Relaxed structures: Fm-3m Li2S(111) on C2/m MnPS3(001)

7 cells of Li2S(111) on 3 of MnPS3(001), with [12-3] along [010]; the film is strained by −1.4% and −1.4% in the plane and +0.6% along its normal. The learned potential PET-MAD placed the film on the substrate, for up to three pairs of terminations. DFT then relaxed up to 6 Å on each side of the interface, with the rest of the substrate held and the rest of the film rigid, and the same atoms of each slab alone.

The interface (84 Li, 18 Mn, 18 P and 96 S atoms), relaxed in r2SCAN+rVV10:
216
Lattice="0 10.4383 0 -9.0411 5.2192 0 0 0 50.4" pbc="T T F"
S -2.995 3.523 6.796
S -5.934 5.219 6.804
S -9.023 6.915 6.796
S -2.995 6.915 6.796
S -6.009 8.742 6.796
S -8.947 10.438 6.804
S -2.92 10.438 6.804
S -6.009 12.134 6.796
S -9.023 13.962 6.796
P -3.972 5.219 7.316
P -6.986 10.438 7.316
P -0.959 10.438 7.316
Mn -0.961 3.475 8.413
Mn -6.989 6.963 8.413
Mn -0.961 6.963 8.413
Mn -3.975 8.694 8.413
Mn -3.975 12.182 8.413
Mn -6.989 13.913 8.413
P -3.978 5.219 9.511
P -6.992 10.438 9.511
P -0.964 10.438 9.511
S -1.941 1.696 10.03
S -4.955 3.523 10.03
S -8.044 5.219 10.022
S -2.017 5.219 10.022
S -4.955 6.915 10.03
S -7.968 8.742 10.03
S -1.941 8.742 10.03
S -5.03 10.438 10.022
S -7.968 12.134 10.03
S -1.008 3.523 13.293
S -3.946 5.219 13.301
S -7.035 6.915 13.293
S -1.008 6.915 13.293
S -4.022 8.742 13.293
S -6.96 10.438 13.301
S -0.932 10.438 13.301
S -4.022 12.134 13.293
S -7.035 13.962 13.293
P -8.012 5.219 13.813
P -1.985 5.219 13.813
P -4.998 10.438 13.813
Mn -1.988 1.744 14.91
Mn -5.001 3.475 14.91
Mn -5.001 6.963 14.91
Mn -8.015 8.694 14.91
Mn -1.988 8.694 14.91
Mn -8.015 12.182 14.91
P -8.018 5.219 16.007
P -1.99 5.219 16.007
P -5.004 10.438 16.007
S -2.967 3.523 16.527
S -6.057 5.219 16.519
S -0.029 5.219 16.519
S -8.995 6.915 16.527
S -2.967 6.915 16.527
S -5.981 8.742 16.527
S -3.043 10.438 16.519
S -5.981 12.134 16.527
S -8.995 13.962 16.527
S -8.064 8.736 19.746
S -2.03 1.695 19.759
S -5.042 3.524 19.771
S -7.987 5.224 19.775
S -1.975 5.225 19.788
S -5.035 6.919 19.787
S -2.033 8.733 19.791
S -4.974 10.429 19.775
S -8.075 12.143 19.763
P -6.023 5.219 20.296
P -0.001 5.215 20.275
P -3.012 10.441 20.297
Mn -0.002 1.742 21.374
Mn -3.007 3.472 21.384
Mn -3.01 6.964 21.42
Mn -6.031 8.69 21.377
Mn -0.007 8.704 21.393
Mn -6.036 12.181 21.366
P -6.039 5.217 22.496
P -9.027 10.424 22.47
P -3.016 10.458 22.497
S -0.962 3.502 22.984
S -4.077 5.211 23.032
S -7.02 6.919 22.998
S -0.959 6.892 23.04
S -3.983 8.758 23.044
S -7.056 10.423 22.956
S -1.055 10.463 23.012
S -4.007 12.167 22.981
S -7.04 13.956 22.988
Li -1.85 2.316 25.736
Li -4.413 5.288 25.74
Li -7.026 8.263 25.737
Li -3.17 8.99 25.744
Li -8.315 14.976 25.74
Li -0.589 6.074 25.779
Li -5.728 11.997 25.752
S -6.147 3.802 26.466
S -2.281 4.549 26.468
S -8.748 6.779 26.456
S -4.883 7.515 26.467
S -1.003 8.29 26.475
S -7.469 10.515 26.474
S -3.574 11.238 26.457
Li -3.999 3.05 27.324
Li -0.136 3.797 27.325
Li -6.595 6.031 27.324
Li -2.727 6.785 27.336
Li -5.309 9.756 27.326
Li -1.428 10.514 27.323
Li -7.884 12.756 27.33
Li -6.157 3.801 28.941
Li -2.288 4.546 28.941
Li -8.747 6.781 28.936
Li -4.877 7.524 28.942
Li -0.999 8.278 28.944
Li -7.461 10.512 28.943
Li -3.579 11.248 28.939
S -4.009 3.05 29.778
S -0.137 3.798 29.781
S -6.596 6.035 29.78
S -2.721 6.782 29.782
S -5.305 9.763 29.779
S -1.428 10.511 29.781
S -7.885 12.749 29.78
Li -1.859 2.308 30.61
Li -4.442 5.29 30.61
Li -0.567 6.036 30.61
Li -7.025 8.273 30.61
Li -3.151 9.018 30.61
Li -5.734 12.001 30.61
Li -8.317 14.983 30.61
Li -4.011 3.054 32.248
Li -0.137 3.799 32.248
Li -6.595 6.036 32.248
Li -2.72 6.782 32.248
Li -5.303 9.764 32.248
Li -1.428 10.509 32.248
Li -7.886 12.746 32.248
S -1.859 2.308 33.074
S -4.442 5.291 33.074
S -0.567 6.036 33.074
S -7.025 8.273 33.074
S -3.15 9.019 33.074
S -5.734 12.001 33.074
S -8.317 14.983 33.074
Li -6.164 3.799 33.899
Li -2.289 4.545 33.899
Li -8.747 6.782 33.899
Li -4.873 7.527 33.899
Li -0.998 8.273 33.899
Li -7.456 10.51 33.899
Li -3.581 11.255 33.899
Li -1.859 2.308 35.537
Li -4.442 5.29 35.537
Li -0.567 6.036 35.537
Li -7.025 8.273 35.537
Li -3.15 9.018 35.537
Li -5.734 12.001 35.537
Li -8.317 14.983 35.537
S -6.164 3.8 36.362
S -2.289 4.545 36.362
S -8.747 6.782 36.362
S -4.872 7.527 36.362
S -0.998 8.273 36.362
S -7.456 10.51 36.362
S -3.581 11.255 36.362
Li -4.011 3.054 37.187
Li -0.137 3.799 37.187
Li -6.595 6.036 37.187
Li -2.72 6.782 37.187
Li -5.303 9.764 37.187
Li -1.428 10.51 37.187
Li -7.886 12.746 37.187
Li -6.164 3.799 38.825
Li -2.289 4.545 38.825
Li -8.747 6.782 38.825
Li -4.872 7.527 38.825
Li -0.998 8.273 38.825
Li -7.456 10.509 38.825
Li -3.581 11.255 38.825
S -4.01 3.054 39.633
S -0.135 3.799 39.633
S -6.593 6.036 39.633
S -2.718 6.782 39.633
S -5.301 9.764 39.633
S -1.427 10.509 39.633
S -7.885 12.746 39.633
Li -1.857 2.306 40.47
Li -4.441 5.288 40.47
Li -0.566 6.034 40.47
Li -7.024 8.271 40.47
Li -3.149 9.016 40.47
Li -5.732 11.998 40.47
Li -8.315 14.981 40.47
Li -4.017 3.057 42.08
Li -0.142 3.803 42.08
Li -6.6 6.039 42.08
Li -2.726 6.785 42.08
Li -5.309 9.767 42.08
Li -1.434 10.513 42.08
Li -7.892 12.75 42.08
S -1.861 2.308 42.944
S -4.444 5.29 42.944
S -0.57 6.036 42.944
S -7.027 8.273 42.944
S -3.153 9.018 42.944
S -5.736 12.001 42.944
S -8.319 14.983 42.944
Li -6.166 3.798 43.634
Li -2.291 4.544 43.634
Li -8.749 6.781 43.634
Li -4.874 7.526 43.634
Li -1 8.272 43.634
Li -7.458 10.509 43.634
Li -3.583 11.254 43.634

The strained slab of Fm-3m Li2S(111) alone (84 Li and 42 S atoms), relaxed in r2SCAN+rVV10:
126
Lattice="0 10.4383 0 -9.0411 5.2192 0 0 0 32" pbc="T T F"
Li -1.86 2.307 7.09
Li -4.443 5.29 7.091
Li -0.567 6.035 7.09
Li -7.026 8.273 7.089
Li -3.152 9.018 7.09
Li -5.734 12 7.091
Li -8.318 14.981 7.09
S -6.165 3.799 7.776
S -2.29 4.544 7.776
S -8.748 6.781 7.775
S -4.873 7.527 7.775
S -0.999 8.272 7.775
S -7.456 10.509 7.776
S -3.582 11.255 7.776
Li -4.013 3.054 8.634
Li -0.137 3.8 8.635
Li -6.595 6.038 8.633
Li -2.72 6.784 8.633
Li -5.304 9.764 8.635
Li -1.429 10.51 8.633
Li -7.887 12.746 8.634
Li -6.166 3.8 10.242
Li -2.29 4.544 10.24
Li -8.749 6.78 10.241
Li -4.874 7.526 10.243
Li -1 8.272 10.242
Li -7.457 10.509 10.242
Li -3.582 11.256 10.241
S -4.013 3.054 11.079
S -0.138 3.798 11.079
S -6.596 6.036 11.079
S -2.721 6.781 11.08
S -5.304 9.764 11.079
S -1.43 10.509 11.079
S -7.887 12.746 11.079
Li -1.861 2.309 11.888
Li -4.444 5.291 11.888
Li -0.569 6.037 11.888
Li -7.027 8.273 11.888
Li -3.152 9.019 11.888
Li -5.735 12.001 11.888
Li -8.318 14.984 11.888
Li -4.013 3.054 13.526
Li -0.138 3.8 13.526
Li -6.596 6.037 13.526
Li -2.722 6.782 13.526
Li -5.305 9.764 13.526
Li -1.43 10.51 13.526
Li -7.888 12.747 13.526
S -1.86 2.309 14.351
S -4.444 5.291 14.351
S -0.569 6.037 14.351
S -7.027 8.274 14.351
S -3.152 9.019 14.351
S -5.735 12.002 14.351
S -8.318 14.984 14.351
Li -6.166 3.8 15.176
Li -2.291 4.545 15.176
Li -8.749 6.782 15.176
Li -4.874 7.528 15.176
Li -0.999 8.273 15.176
Li -7.457 10.51 15.176
Li -3.583 11.256 15.176
Li -1.86 2.309 16.814
Li -4.444 5.291 16.814
Li -0.569 6.037 16.814
Li -7.027 8.273 16.814
Li -3.152 9.019 16.814
Li -5.735 12.001 16.814
Li -8.318 14.984 16.814
S -6.166 3.8 17.64
S -2.291 4.546 17.64
S -8.749 6.782 17.64
S -4.874 7.528 17.64
S -0.999 8.274 17.64
S -7.457 10.51 17.64
S -3.583 11.256 17.64
Li -4.013 3.054 18.465
Li -0.138 3.8 18.465
Li -6.596 6.037 18.465
Li -2.722 6.782 18.465
Li -5.305 9.765 18.465
Li -1.43 10.51 18.465
Li -7.888 12.747 18.465
Li -6.166 3.8 20.102
Li -2.291 4.545 20.102
Li -8.749 6.782 20.102
Li -4.874 7.528 20.102
Li -0.999 8.273 20.102
Li -7.457 10.51 20.102
Li -3.583 11.256 20.102
S -4.011 3.054 20.91
S -0.137 3.8 20.91
S -6.595 6.037 20.91
S -2.72 6.782 20.91
S -5.303 9.764 20.91
S -1.428 10.51 20.91
S -7.886 12.747 20.91
Li -1.859 2.306 21.747
Li -4.442 5.289 21.747
Li -0.567 6.034 21.747
Li -7.025 8.271 21.747
Li -3.151 9.017 21.747
Li -5.734 11.999 21.747
Li -8.317 14.982 21.747
Li -4.019 3.058 23.357
Li -0.144 3.803 23.357
Li -6.602 6.04 23.357
Li -2.727 6.786 23.357
Li -5.31 9.768 23.357
Li -1.435 10.514 23.357
Li -7.894 12.75 23.357
S -1.863 2.308 24.222
S -4.446 5.291 24.222
S -0.571 6.036 24.222
S -7.029 8.273 24.222
S -3.154 9.019 24.222
S -5.737 12.001 24.222
S -8.321 14.983 24.222
Li -6.168 3.799 24.911
Li -2.293 4.545 24.911
Li -8.751 6.781 24.911
Li -4.876 7.527 24.911
Li -1.001 8.273 24.911
Li -7.459 10.509 24.911
Li -3.584 11.255 24.911
